Relaxed structures from a DFT study of an As dangling bond (backed by two Ga and one Al) near the interface of Al2O3 on As-terminated GaAs(001)

They can include metastable forms and reference structures, such as a clean host or a free molecule. Learned potentials proposed many of the starting structures, and made any amorphous part.

A reaction's end (Al56As56FGa48H4O78, net moment 1 μB), relaxed in r2SCAN:
243
Lattice="11.3358 0 0 0 11.3358 0 -0.0883 -0.3394 31.3893" pbc="T T T"
As 10.379 4.287 0.24
As 3.608 3.545 0.266
As 0.703 6.166 0.269
As 1.016 0.525 0.406
As 7.285 7.275 0.454
As 10.179 9.972 0.527
As 4.81 10.17 0.725
As 6.509 0.586 0.943
Ga 8.447 5.419 1.587
Ga 0.012 2.5 1.672
Ga 2.622 5.202 1.727
Ga 5.318 2.661 1.783
Ga 11.165 8.014 1.769
Ga 2.76 11.071 1.889
Ga 5.706 8.194 1.959
Ga 8.496 10.863 2.05
As 7.018 3.941 3.041
As 4.074 6.745 3.098
As 9.863 1.177 3.201
As 1.371 9.453 3.154
As 4.109 1.162 3.349
As 1.312 3.849 3.283
As 9.754 6.711 3.265
As 7.044 9.538 3.488
Ga 5.571 5.34 4.504
Ga 11.288 10.975 4.547
Ga 8.388 2.549 4.593
Ga 11.212 5.3 4.639
Ga 2.734 8.1 4.647
Ga 5.568 11.042 4.727
Ga 2.717 2.526 4.773
Ga 8.453 8.1 4.803
As 1.304 1.03 6.075
As 7.025 1.124 6.069
As 9.798 3.906 6.069
As 4.205 3.963 6.054
As 1.326 6.698 6.061
As 6.949 6.682 6.076
As 4.138 9.559 6.057
As 9.902 9.597 6.065
Ga 5.6 2.53 7.477
Ga 11.223 2.463 7.472
Ga 2.765 5.33 7.496
Ga 8.392 5.303 7.501
Ga 5.569 8.158 7.474
Ga 11.286 8.151 7.473
Ga 2.743 10.972 7.498
Ga 8.448 11.006 7.467
As 4.186 1.085 8.869
As 9.839 1.065 8.923
As 1.334 3.88 8.874
As 7 3.901 8.931
As 9.838 6.746 8.867
As 4.17 6.757 8.913
As 1.345 9.544 8.912
As 7.02 9.573 8.867
Ga 2.767 2.483 10.305
Ga 8.422 2.485 10.335
Ga 11.247 5.312 10.281
Ga 5.601 5.351 10.32
Ga 2.761 8.156 10.346
Ga 8.432 8.151 10.299
Ga 11.255 10.949 10.315
Ga 5.622 11.018 10.288
As 1.356 1.029 11.689
As 4.188 3.935 11.709
As 9.806 3.946 11.724
As 1.338 6.696 11.721
As 7.042 6.737 11.745
As 9.824 9.549 11.743
As 4.203 9.609 11.699
As 7.041 1.059 11.759
Ga 11.22 2.448 13.018
Ga 5.65 2.563 13.109
Ga 11.223 8.077 13.12
Ga 5.645 8.219 13.09
Ga 2.764 5.306 13.169
Ga 2.803 11.005 13.15
Ga 8.452 10.971 13.219
Ga 8.413 5.329 13.251
As 1.328 3.761 14.441
As 9.919 1.085 14.539
As 4.229 1.187 14.493
As 4.255 6.807 14.505
As 1.351 9.486 14.461
As 7.004 9.535 14.626
As 7.003 3.883 14.687
As 9.876 6.72 14.675
Ga 11.202 5.028 15.909
Ga 2.799 8.174 15.925
Ga 0.085 10.972 15.901
Ga 5.635 11.132 15.91
Ga 2.769 2.493 15.998
Ga 5.461 5.306 16.028
Ga 8.509 2.427 16.081
Ga 8.515 8.219 16.126
As 1.888 6.061 17.017
As 9.558 10.141 17.145
As 3.68 10.195 17.154
As 1.826 0.606 17.399
As 3.672 4.343 17.444
As 7.024 1.017 17.546
As 10.114 3.569 17.5
As 7.048 6.67 17.499
H 5.927 2.103 17.729
H 1.395 6.283 18.433
Al 8.709 5.202 18.588
Al 10.055 9.834 19.406
Al 4.259 10.254 19.494
O 9.76 6.105 19.678
Al 6.418 7.388 19.714
O 10.924 8.322 19.943
O 5.09 8.727 20.005
O 5.324 0.279 20.089
O 8.426 10.128 20.114
O 8.204 4.34 20.155
O 2.26 7.486 20.219
O 2.595 10.304 20.172
Al 7.286 0.124 20.275
O 2.749 1.983 20.252
Al 1.499 0.564 20.397
O 5.504 3.24 20.407
O 5.152 6.25 20.439
Al 1.215 9.065 20.381
O 0.082 10.645 20.406
O 8.277 1.599 20.553
Al 4.464 1.79 20.562
O 0.281 1.955 20.607
O 0.379 4.622 20.608
Al 3.966 7.545 20.691
Al 7.269 3.065 20.813
O 2.868 4.677 20.8
Al 1.57 5.904 20.768
O 7.77 7.738 20.779
Al 1.558 3.262 20.93
Al 9.912 4.752 20.917
Al 9.618 7.413 20.906
Al 4.62 4.69 21.116
Al 10.004 1.657 21.282
Al 7.896 9.235 21.845
O 9.721 3.266 22.065
O 9.63 8.895 22.132
O 7.224 10.918 22.107
O 9.769 6.053 22.163
O 1.092 9.044 22.157
O 1.807 0.613 22.271
O 4.428 1.702 22.335
O 3.793 7.712 22.425
Al 10.96 10.111 22.368
O 10.158 0.388 22.483
O 1.349 6.362 22.49
O 7.044 2.913 22.59
O 4.893 4.519 22.83
O 1.512 3.443 22.881
Al 3.44 0.39 23.011
Al 2.101 7.901 23.004
O 4.17 10.239 22.951
O 6.706 8.519 23.149
Al 4.964 8.801 23.256
Al 5.479 2.615 23.433
Al 8.6 3.071 23.425
Al 1.384 1.795 23.552
Al 7.537 0.225 23.736
Al 1.349 5.062 23.694
Al 9.581 5.942 23.891
O 8.666 1.545 24.222
O 11.233 10.316 24.172
O 6.038 0.942 24.346
O 8.546 4.518 24.383
O 8.792 7.397 24.449
Al 10.069 0.391 24.5
O 2.779 1.135 24.488
O 2.831 5.617 24.533
O 8.681 10.409 24.547
O -0.008 1.774 24.57
Al 4.667 5.066 24.559
O 11.143 5.39 24.647
O 2.091 8.459 24.664
Al 6.77 7.671 24.8
O 5.009 3.335 24.943
O 4.948 8.237 24.928
O 6.333 5.939 24.995
Al 9.148 8.888 25.341
Al 0.812 9.505 25.378
Al 3.514 9.021 25.802
Al 7.558 4.932 25.853
Al 5.649 0.387 25.984
O 4.295 10.607 25.957
Al 2.894 0.545 26.178
O 7.579 8.527 26.237
Al 0.007 1.961 26.335
Al 2.809 6.071 26.304
O 10.772 8.745 26.28
O 1.956 10.335 26.363
O 10.334 0.5 26.499
O 4.215 5.074 26.465
Al 10.861 5.149 26.498
Al 4.792 3.419 26.72
O 8.998 5.66 26.659
O 4.504 1.543 26.82
O 1.719 1.851 26.799
O 7.03 0.087 26.912
O 10.644 3.448 26.887
O 1.246 5.603 26.892
O 6.623 3.852 26.96
O 3.201 7.701 26.968
Al 7.701 8.407 27.963
Al 11.143 8.716 28.105
Al 10.342 0.314 28.277
O 3.821 3.18 28.413
O 10.678 5.452 28.419
Al 1.759 2.342 28.535
Al 8.923 5.742 28.498
O 7.425 6.756 28.517
O 9.402 8.697 28.536
Al 6.97 0.168 28.626
Al 4.492 1.432 28.721
O 11.186 1.791 28.741
Al 6.901 3.6 28.72
O 1.051 7.61 28.691
O 0.238 10.367 28.681
Al 1.132 5.712 28.798
Al 2.992 7.73 28.765
Al 10.596 3.557 28.872
O 8.599 4.027 28.929
O 5.174 -0.198 28.991
O 2.715 0.9 29.011
O 6.304 1.961 28.984
O 8.802 0.048 29.127
O 1.125 3.884 29.053
O 2.938 5.924 29.146
O 7.077 9.544 29.189
O 4.86 7.81 29.271
O 5.714 4.854 29.383
O 2.971 9.452 29.372
Al 3.956 4.501 29.644
Al 1.8 10.788 29.586
Al 6.101 6.577 29.75
Al 4.809 9.569 29.714
Al 8.756 9.736 29.945
F 9.436 6.593 30.146
H 10.347 6.411 30.573
H 6.796 0.432 30.876

A reaction's end (Al56As56FGa48H4O78, net moment 1 μB), relaxed in r2SCAN:
243
Lattice="11.3358 0 0 0 11.3358 0 -0.0883 -0.3394 31.3893" pbc="T T T"
As 9.732 3.484 0.038
H 8.181 8.025 0.179
As 3.642 3.615 0.308
As 1.102 0.514 0.419
As 7.17 6.91 0.494
As 1.863 7.262 0.523
As 10.236 10.019 0.513
As 4.894 10.169 0.735
As 6.59 0.625 0.917
Ga 8.702 5.139 1.522
Ga 11.298 2.501 1.568
Ga 5.407 2.709 1.762
Ga 2.769 5.346 1.784
Ga 0.036 8.196 1.847
Ga 2.853 11.104 1.91
Ga 5.803 8.257 2.029
Ga 8.598 10.959 2.052
As 7.105 3.952 3.071
As 9.899 6.706 3.118
As 1.347 3.891 3.162
As 4.249 6.78 3.208
As 4.208 1.21 3.335
As 9.982 1.19 3.262
As 1.489 9.581 3.293
As 7.192 9.581 3.48
Ga 8.475 2.555 4.609
Ga 11.308 5.315 4.588
Ga 5.72 5.351 4.579
Ga 2.76 2.591 4.699
Ga 2.851 8.143 4.705
Ga 8.598 8.076 4.732
Ga 0.03 11.043 4.656
Ga 5.657 11.072 4.714
As 4.266 3.978 6.041
As 1.405 6.709 6.049
As 1.413 1.111 6.105
As 7.106 1.136 6.077
As 9.887 3.949 6.057
As 7.092 6.724 6.089
As 4.249 9.606 6.085
As 9.983 9.584 6.073
Ga 5.661 2.544 7.468
Ga 11.304 2.517 7.483
Ga 2.841 5.348 7.493
Ga 8.497 5.327 7.516
Ga 0.036 8.155 7.48
Ga 5.678 8.188 7.481
Ga 2.833 11.02 7.511
Ga 8.522 11.006 7.468
As 4.266 1.116 8.892
As 9.913 1.088 8.907
As 1.409 3.918 8.893
As 7.07 3.922 8.917
As 4.252 6.781 8.899
As 9.925 6.766 8.89
As 1.423 9.572 8.903
As 7.1 9.598 8.891
Ga 2.832 2.508 10.317
Ga 8.484 2.499 10.325
Ga -0.016 5.332 10.305
Ga 5.668 5.367 10.314
Ga 2.833 8.177 10.336
Ga 8.506 8.167 10.312
Ga -0.014 10.97 10.307
Ga 5.692 11.039 10.304
As 1.413 1.049 11.689
As 4.25 3.96 11.714
As 9.861 3.959 11.725
As 1.406 6.725 11.726
As 7.102 6.753 11.745
As 4.261 9.628 11.701
As 9.889 9.575 11.746
As 7.106 1.084 11.765
Ga 11.268 2.458 13.021
Ga 5.703 2.579 13.113
Ga 11.276 8.096 13.122
Ga 5.696 8.229 13.088
Ga 2.817 5.325 13.173
Ga 2.85 11.019 13.15
Ga 8.507 10.988 13.222
Ga 8.464 5.339 13.252
As 1.371 3.779 14.441
As 9.965 1.1 14.547
As 4.272 1.203 14.491
As 4.301 6.824 14.506
As 1.394 9.504 14.463
As 7.047 9.552 14.622
As 7.048 3.9 14.691
As 9.919 6.738 14.675
Ga 11.236 5.042 15.911
Ga 2.838 8.186 15.923
Ga 0.122 10.982 15.906
Ga 5.669 11.142 15.908
Ga 2.807 2.504 15.996
Ga 5.496 5.319 16.027
Ga 8.543 2.436 16.085
Ga 8.544 8.232 16.126
As 1.926 6.072 17.012
As 9.587 10.153 17.144
As 3.71 10.204 17.153
As 1.859 0.616 17.398
As 3.708 4.353 17.442
As 7.046 1.028 17.546
As 10.135 3.592 17.503
As 7.053 6.694 17.502
H 5.948 2.114 17.718
H 1.439 6.303 18.428
Al 8.694 5.204 18.581
Al 10.031 9.827 19.41
Al 4.235 10.247 19.501
O 9.729 6.104 19.686
Al 6.388 7.382 19.721
O 10.895 8.316 19.956
O 5.059 8.719 20.02
O 5.303 0.275 20.084
O 8.174 4.327 20.139
O 8.398 10.115 20.111
O 2.229 7.482 20.234
O 2.566 10.298 20.17
Al 7.261 0.111 20.276
O 2.715 1.979 20.254
Al 1.468 0.559 20.395
O 5.465 3.232 20.402
O 5.12 6.244 20.442
Al 1.185 9.06 20.391
O 0.054 10.64 20.407
O 8.246 1.587 20.55
Al 4.43 1.78 20.559
O 0.247 1.949 20.593
O 0.342 4.618 20.613
Al 3.935 7.537 20.708
Al 7.232 3.053 20.794
O 2.828 4.672 20.795
Al 1.533 5.9 20.777
O 7.736 7.728 20.794
Al 1.521 3.256 20.93
Al 9.876 4.745 20.915
Al 9.586 7.408 20.916
Al 4.579 4.682 21.111
Al 9.974 1.644 21.271
Al 7.861 9.222 21.858
O 9.684 3.253 22.053
O 9.597 8.89 22.143
O 7.193 10.905 22.106
O 9.728 6.041 22.166
O 1.06 9.041 22.167
O 1.757 0.606 22.268
O 4.382 1.684 22.33
O 3.756 7.695 22.444
Al 10.927 10.11 22.376
O 10.127 0.387 22.485
O 1.305 6.354 22.499
O 6.993 2.887 22.572
O 4.834 4.512 22.828
O 1.466 3.433 22.881
O 4.134 10.229 22.932
Al 3.389 0.374 23.005
Al 2.06 7.891 23.018
O 6.665 8.513 23.163
Al 4.923 8.795 23.269
Al 5.428 2.6 23.423
Al 8.554 3.04 23.396
Al 1.331 1.785 23.558
Al 7.494 0.209 23.739
Al 1.285 5.048 23.699
Al 9.515 5.922 23.889
O 8.619 1.531 24.22
O 11.193 10.316 24.179
O 5.994 0.927 24.349
O 8.465 4.494 24.332
O 8.73 7.381 24.446
Al 10.03 0.39 24.517
O 2.728 1.111 24.482
O -0.057 1.785 24.585
Al 4.575 5.05 24.559
O 11.073 5.361 24.647
O 2.747 5.604 24.568
O 8.636 10.395 24.553
O 2.047 8.46 24.676
Al 6.724 7.651 24.811
O 4.922 3.313 24.925
O 4.911 8.23 24.942
O 6.254 5.918 24.991
Al 9.1 8.872 25.338
Al 0.763 9.502 25.391
Al 7.462 4.862 25.789
Al 3.468 8.989 25.819
O 4.231 10.585 25.946
Al 5.594 0.354 25.98
Al 2.834 0.531 26.173
O 7.553 8.489 26.269
O 10.713 8.738 26.287
Al -0.044 1.972 26.364
Al 2.723 6.037 26.363
O 1.891 10.334 26.389
O 10.291 0.492 26.485
O 4.134 5.035 26.472
Al 10.794 5.122 26.494
O 8.916 5.606 26.573
Al 4.704 3.378 26.7
O 4.449 1.512 26.814
O 1.687 1.871 26.774
O 6.968 0.038 26.915
O 10.574 3.449 26.929
O 6.536 3.807 26.927
O 1.131 5.608 26.928
O 3.154 7.676 26.985
Al 7.704 8.407 27.996
Al 11.107 8.695 28.111
Al 10.319 0.299 28.259
Al 8.799 5.626 28.344
O 3.733 3.14 28.408
Al 1.725 2.351 28.515
O 10.524 5.503 28.524
Al 6.925 0.135 28.631
O 7.445 6.755 28.583
O 9.391 8.637 28.602
Al 4.432 1.384 28.711
O 11.19 1.756 28.696
Al 6.796 3.551 28.696
O 1.017 7.616 28.676
O 0.194 10.347 28.683
Al 2.918 7.708 28.793
O 8.459 4.006 28.873
Al 1.013 5.719 28.861
O 5.134 -0.241 28.992
O 2.664 0.882 28.994
O 6.219 1.921 28.97
Al 10.544 3.512 29.005
O 8.776 0.027 29.087
O 1.049 3.876 29.059
O 2.872 5.887 29.078
O 7.077 9.521 29.23
O 5.63 4.841 29.326
O 4.828 7.782 29.281
O 2.947 9.446 29.353
Al 3.87 4.482 29.611
Al 1.762 10.765 29.572
Al 6.038 6.536 29.686
Al 4.754 9.542 29.726
Al 8.775 9.758 29.953
F 0.665 5.913 30.665
H 6.893 0.429 30.851

A reaction's end (Al56As56FGa48H3O78), relaxed in r2SCAN:
242
Lattice="11.3358 0 0 0 11.3358 0 -0.0883 -0.3394 31.3893" pbc="T T T"
As 9.684 3.539 0.037
As 3.596 3.561 0.306
As 7.539 7.344 0.302
As 0.875 0.405 0.378
As 1.88 7.234 0.517
As 10.335 10.023 0.571
As 4.854 10.174 0.74
As 6.571 0.62 0.914
Ga 8.627 5.335 1.377
Ga 11.198 2.566 1.61
Ga 5.39 2.72 1.758
Ga 2.785 5.326 1.779
Ga 0.098 8.151 1.916
Ga 5.922 8.226 1.891
Ga 2.769 11.059 1.895
Ga 8.596 10.985 2.084
As 7.101 4.024 2.994
As 9.884 6.709 3.118
As 4.3 6.806 3.13
As 1.333 3.905 3.163
As 4.146 1.207 3.292
As 9.962 1.215 3.29
As 1.479 9.58 3.344
As 7.171 9.586 3.46
Ga 5.712 5.364 4.541
Ga 8.433 2.621 4.574
Ga 11.297 5.334 4.589
Ga 2.746 2.6 4.691
Ga 2.903 8.131 4.679
Ga 8.59 8.098 4.717
Ga 0.014 11.059 4.684
Ga 5.63 11.085 4.677
As 7.078 1.167 6.036
As 4.257 3.996 6.017
As 9.871 3.966 6.048
As 1.417 6.725 6.027
As 1.405 1.128 6.109
As 7.081 6.735 6.068
As 4.253 9.618 6.075
As 9.962 9.597 6.076
Ga 5.646 2.563 7.45
Ga 8.496 11.035 7.444
Ga 11.286 2.533 7.477
Ga 8.483 5.345 7.505
Ga 2.834 5.358 7.48
Ga 0.038 8.168 7.464
Ga 5.678 8.196 7.47
Ga 2.828 11.027 7.504
As 4.258 1.129 8.879
As 9.893 1.102 8.895
As 1.398 3.932 8.882
As 7.057 3.935 8.903
As 4.244 6.792 8.887
As 9.922 6.778 8.874
As 1.416 9.582 8.895
As 7.09 9.616 8.877
Ga 2.82 2.519 10.305
Ga 8.469 2.513 10.317
Ga -0.026 5.344 10.297
Ga 5.658 5.378 10.304
Ga 2.826 8.185 10.329
Ga 8.501 8.183 10.295
Ga -0.029 10.982 10.293
Ga 5.681 11.051 10.296
As 1.4 1.06 11.677
As 4.239 3.969 11.704
As 9.851 3.969 11.716
As 1.397 6.735 11.72
As 7.096 6.766 11.73
As 4.252 9.637 11.693
As 9.88 9.585 11.737
As 7.096 1.093 11.758
Ga 11.256 2.465 13.015
Ga 5.69 2.588 13.107
Ga 11.266 8.105 13.116
Ga 5.69 8.239 13.08
Ga 2.837 11.028 13.141
Ga 2.808 5.332 13.166
Ga 8.452 5.351 13.243
Ga 8.496 10.995 13.217
As 1.361 3.786 14.434
As 9.956 1.104 14.543
As 4.261 1.209 14.484
As 4.296 6.831 14.498
As 1.385 9.513 14.457
As 7.039 9.558 14.619
As 7.038 3.909 14.682
As 9.907 6.746 14.668
Ga 11.226 5.049 15.903
Ga 2.832 8.193 15.914
Ga 0.114 10.987 15.906
Ga 5.66 11.151 15.904
Ga 2.796 2.509 15.993
Ga 5.488 5.326 16.024
Ga 8.531 2.441 16.079
Ga 8.536 8.237 16.128
As 1.915 6.083 17.001
As 3.704 10.207 17.151
As 9.584 10.152 17.151
As 1.853 0.619 17.397
As 3.696 4.362 17.437
As 7.034 1.036 17.542
As 10.132 3.591 17.493
As 7.05 6.687 17.507
H 5.936 2.123 17.709
H 1.431 6.323 18.414
Al 8.689 5.19 18.588
Al 10.022 9.81 19.418
Al 4.227 10.228 19.504
O 9.721 6.085 19.699
Al 6.378 7.364 19.729
O 10.883 8.298 19.964
O 5.046 8.698 20.022
O 5.298 0.255 20.092
O 8.17 4.302 20.142
O 8.387 10.094 20.116
O 2.218 7.458 20.242
O 2.557 10.277 20.172
Al 7.252 0.09 20.293
O 2.708 1.956 20.266
Al 1.461 0.538 20.41
O 5.457 3.213 20.412
Al 1.175 9.039 20.399
O 0.046 10.62 20.417
O 5.112 6.223 20.455
O 8.241 1.564 20.559
Al 4.424 1.759 20.572
O 0.24 1.929 20.604
O 0.335 4.597 20.622
Al 3.925 7.517 20.716
Al 7.225 3.031 20.8
O 2.822 4.65 20.809
Al 1.526 5.878 20.792
O 7.726 7.708 20.803
Al 1.514 3.234 20.942
Al 9.868 4.725 20.926
Al 9.577 7.388 20.928
Al 4.573 4.661 21.127
Al 9.968 1.623 21.283
Al 7.851 9.2 21.871
O 9.676 3.232 22.063
O 7.185 10.885 22.117
O 9.717 6.019 22.179
O 9.588 8.87 22.153
O 1.052 9.02 22.176
O 1.752 0.583 22.282
O 4.378 1.661 22.342
Al 10.92 10.087 22.389
O 10.126 0.367 22.498
O 1.297 6.332 22.512
O 3.745 7.675 22.452
O 6.985 2.861 22.578
O 4.826 4.484 22.845
O 1.456 3.409 22.892
O 4.125 10.206 22.941
Al 3.384 0.353 23.018
Al 2.051 7.87 23.03
O 6.655 8.492 23.172
Al 4.913 8.773 23.28
Al 5.423 2.579 23.437
Al 8.543 3.019 23.406
Al 1.323 1.762 23.571
Al 1.277 5.024 23.711
Al 7.485 0.189 23.75
Al 9.503 5.895 23.904
O 8.613 1.51 24.229
O 11.182 10.287 24.194
O 8.446 4.471 24.343
O 5.987 0.902 24.366
Al 10.022 0.367 24.53
O 2.724 1.093 24.495
O 8.719 7.359 24.452
O -0.058 1.754 24.608
Al 4.571 5.024 24.579
O 2.74 5.577 24.579
O 8.629 10.375 24.556
O 11.065 5.332 24.655
O 2.038 8.436 24.688
Al 6.716 7.628 24.822
O 4.931 3.288 24.945
O 6.246 5.897 25.006
O 4.902 8.205 24.951
Al 9.092 8.851 25.339
Al 0.755 9.476 25.408
Al 7.45 4.84 25.811
Al 3.463 8.963 25.833
Al 5.593 0.331 26.002
O 4.231 10.558 25.956
Al 2.835 0.505 26.18
O 7.547 8.486 26.267
O 10.7 8.706 26.297
Al -0.05 1.936 26.388
Al 2.715 6.009 26.375
O 1.89 10.308 26.4
O 10.273 0.46 26.498
O 4.123 5.005 26.484
Al 10.786 5.092 26.504
O 8.922 5.576 26.57
Al 4.702 3.352 26.723
O 4.436 1.483 26.834
O 1.681 1.824 26.809
O 6.971 0.028 26.936
O 10.57 3.418 26.942
O 1.125 5.574 26.938
O 6.522 3.795 26.961
O 3.149 7.646 26.997
Al 7.683 8.37 27.994
Al 11.088 8.64 28.117
Al 10.296 0.259 28.271
Al 8.784 5.615 28.344
O 3.751 3.12 28.43
Al 1.695 2.314 28.547
O 10.514 5.485 28.526
O 7.387 6.704 28.492
O 9.377 8.565 28.631
Al 6.923 0.097 28.654
Al 4.427 1.364 28.738
O 11.167 1.72 28.706
Al 6.785 3.539 28.735
O 1.013 7.581 28.688
O 0.172 10.299 28.668
Al 2.924 7.669 28.807
O 8.459 3.985 28.869
Al 1.003 5.686 28.873
O 5.122 -0.269 28.995
O 6.217 1.897 28.996
Al 10.514 3.491 29.006
O 8.779 -0.039 29.131
O 2.642 0.865 29.072
O 1.025 3.844 29.075
O 2.863 5.85 29.093
O 7.073 9.497 29.23
O 4.814 7.754 29.315
O 2.931 9.417 29.349
O 5.644 4.831 29.412
Al 3.881 4.463 29.634
Al 1.732 10.714 29.551
Al 4.735 9.517 29.737
Al 6.083 6.544 29.754
Al 8.766 9.669 29.986
F 0.652 5.898 30.682
H 6.863 0.437 30.847

A reaction's end (Al56As56FGa48H4O78, net moment 1 μB), relaxed in HSE06:
243
Lattice="11.3358 0 0 0 11.3358 0 -0.0883 -0.3394 31.3893" pbc="T T T"
As 10.059 4.019 0.145
As 3.548 3.579 0.289
As 0.784 0.412 0.367
As 1.649 7.106 0.352
As 7.366 7.436 0.374
As 10.253 10.038 0.56
As 4.763 10.206 0.74
As 6.472 0.615 0.928
Ga 8.467 5.505 1.484
Ga 11.187 2.533 1.698
Ga 2.699 5.368 1.722
Ga 5.306 2.73 1.758
Ga 0.044 8.139 1.847
Ga 5.742 8.23 1.937
Ga 2.687 11.081 1.894
Ga 8.492 10.955 2.07
As 7.026 4.03 2.999
As 1.302 3.93 3.177
As 4.174 6.789 3.162
As 9.834 6.771 3.158
As 4.076 1.218 3.299
As 9.853 1.204 3.284
As 1.39 9.578 3.309
As 7.062 9.587 3.469
Ga 5.632 5.391 4.545
Ga 8.363 2.642 4.588
Ga 11.231 5.346 4.594
Ga 2.691 2.612 4.712
Ga 2.804 8.146 4.683
Ga 8.509 8.134 4.739
Ga 5.56 11.102 4.688
Ga 11.294 11.059 4.663
As 7.012 1.183 6.046
As 4.204 4.009 6.031
As 1.341 6.738 6.042
As 1.336 1.133 6.105
As 9.813 3.975 6.052
As 7.016 6.744 6.075
As 4.178 9.625 6.074
As 9.897 9.627 6.082
Ga 11.229 2.54 7.483
Ga 5.589 2.578 7.467
Ga 2.776 5.374 7.486
Ga 8.424 5.357 7.511
Ga 5.613 8.209 7.472
Ga 11.303 8.185 7.472
Ga 2.765 11.037 7.506
Ga 8.437 11.057 7.456
As 4.201 1.136 8.884
As 9.841 1.115 8.908
As 1.346 3.94 8.886
As 7.008 3.945 8.916
As 4.19 6.804 8.895
As 9.864 6.789 8.882
As 1.36 9.591 8.901
As 7.033 9.627 8.88
Ga 2.772 2.53 10.313
Ga 8.422 2.526 10.332
Ga 5.61 5.392 10.312
Ga 11.263 5.358 10.303
Ga 2.775 8.198 10.338
Ga 8.448 8.196 10.302
Ga 11.259 10.993 10.302
Ga 5.63 11.063 10.302
As 1.359 1.067 11.685
As 4.198 3.977 11.71
As 9.809 3.984 11.726
As 1.357 6.741 11.728
As 7.053 6.775 11.738
As 4.206 9.649 11.703
As 9.836 9.593 11.743
As 7.052 1.098 11.767
Ga 11.22 2.478 13.02
Ga 5.653 2.598 13.114
Ga 11.229 8.116 13.12
Ga 5.654 8.254 13.085
Ga 2.775 5.342 13.177
Ga 2.801 11.042 13.155
Ga 8.46 11.004 13.227
Ga 8.412 5.362 13.254
As 1.334 3.791 14.44
As 9.928 1.111 14.549
As 4.229 1.22 14.499
As 4.271 6.839 14.504
As 1.353 9.52 14.465
As 7.009 9.563 14.63
As 7.009 3.911 14.692
As 9.877 6.756 14.674
Ga 11.197 5.057 15.902
Ga 2.805 8.199 15.914
Ga 0.083 10.992 15.916
Ga 5.638 11.161 15.913
Ga 2.766 2.519 16.007
Ga 5.466 5.334 16.029
Ga 8.511 2.445 16.089
Ga 8.515 8.245 16.137
As 1.893 6.091 16.989
As 3.671 10.223 17.145
As 9.53 10.19 17.152
As 1.836 0.616 17.408
As 3.66 4.387 17.436
As 10.132 3.581 17.494
As 7.056 6.671 17.503
As 7.021 1.04 17.554
H 5.928 2.129 17.735
H 1.417 6.363 18.396
Al 8.706 5.186 18.589
Al 10.031 9.821 19.41
Al 4.236 10.231 19.49
O 9.747 6.085 19.687
Al 6.39 7.365 19.718
O 10.894 8.309 19.932
O 5.053 8.693 19.985
O 5.309 0.253 20.084
O 8.199 4.308 20.146
O 8.398 10.103 20.108
O 2.23 7.447 20.225
O 2.568 10.269 20.158
Al 7.272 0.102 20.284
O 2.735 1.959 20.259
Al 1.486 0.537 20.403
O 5.493 3.213 20.412
O 5.128 6.225 20.445
Al 1.188 9.036 20.381
O 0.066 10.62 20.409
O 8.267 1.572 20.558
Al 4.452 1.763 20.566
O 0.267 1.929 20.616
O 0.367 4.596 20.616
Al 3.938 7.517 20.689
Al 7.263 3.04 20.814
O 2.854 4.645 20.815
Al 1.559 5.868 20.795
O 7.742 7.717 20.779
Al 1.543 3.233 20.944
Al 9.896 4.731 20.92
Al 9.591 7.393 20.905
Al 4.607 4.661 21.125
Al 9.989 1.634 21.292
Al 7.872 9.208 21.847
O 9.697 3.243 22.067
O 9.606 8.869 22.121
O 7.209 10.891 22.103
O 9.735 6.029 22.161
O 1.067 9.007 22.153
O 1.801 0.584 22.267
O 4.418 1.669 22.334
O 3.77 7.69 22.42
Al 10.939 10.078 22.359
O 10.147 0.356 22.479
O 1.33 6.332 22.504
O 7.031 2.879 22.587
O 4.887 4.477 22.835
O 1.492 3.413 22.889
O 4.151 10.208 22.936
Al 3.43 0.36 23.01
Al 2.082 7.872 23.003
O 6.678 8.495 23.149
Al 4.938 8.774 23.262
Al 5.466 2.587 23.427
Al 8.579 3.046 23.43
Al 1.372 1.761 23.543
Al 7.523 0.198 23.73
Al 1.329 5.032 23.707
Al 9.54 5.907 23.887
O 8.655 1.513 24.209
O 11.211 10.272 24.16
O 6.025 0.903 24.346
O 8.51 4.487 24.392
O 8.758 7.366 24.437
Al 10.054 0.351 24.478
O 2.761 1.103 24.481
O 2.826 5.585 24.522
O 8.665 10.38 24.528
O -0.014 1.72 24.562
Al 4.655 5.02 24.565
O 11.101 5.346 24.625
O 2.07 8.426 24.662
Al 6.749 7.639 24.797
O 4.992 3.286 24.94
O 4.924 8.203 24.927
O 6.311 5.909 25
Al 9.123 8.857 25.32
Al 0.788 9.469 25.372
Al 3.487 8.973 25.807
Al 7.534 4.916 25.88
O 4.265 10.563 25.935
Al 5.621 0.34 25.978
Al 2.875 0.497 26.158
O 7.564 8.514 26.219
Al -0.008 1.898 26.322
Al 2.805 6.03 26.296
O 10.743 8.704 26.259
O 4.197 5.019 26.449
O 1.934 10.294 26.356
O 10.312 0.445 26.474
Al 10.799 5.09 26.466
Al 4.776 3.368 26.717
O 8.98 5.633 26.664
O 4.466 1.484 26.817
O 1.696 1.777 26.816
O 10.617 3.382 26.847
O 1.225 5.513 26.802
O 6.989 0.035 26.915
O 6.587 3.815 26.962
O 3.178 7.655 26.976
Al 7.679 8.359 27.943
Al 11.106 8.63 28.078
Al 10.306 0.253 28.243
O 3.847 3.128 28.408
O 10.675 5.374 28.364
O 7.326 6.711 28.412
O 9.381 8.632 28.53
Al 6.938 0.096 28.627
Al 1.673 2.264 28.55
Al 1.116 5.617 28.64
Al 8.91 5.732 28.564
O 1.015 7.514 28.622
Al 4.468 1.385 28.716
O 11.146 1.734 28.709
Al 6.879 3.552 28.712
O 0.19 10.292 28.651
Al 10.529 3.515 28.805
Al 2.93 7.658 28.793
O 8.584 3.956 28.859
O 5.133 -0.256 28.995
O 6.282 1.904 28.98
O 2.902 5.821 29.036
O 8.79 -0.011 29.118
O 2.66 0.87 29.089
O 1.077 3.824 29.057
O 7.088 9.506 29.183
O 4.788 7.77 29.319
O 2.906 9.412 29.345
O 5.712 4.821 29.432
Al 3.945 4.451 29.62
Al 1.73 10.721 29.553
Al 6.093 6.57 29.715
Al 4.708 9.531 29.73
Al 8.771 9.674 29.917
F 9.288 6.407 30.08
H 6.76 0.431 30.861
H 0.559 5.84 31.034
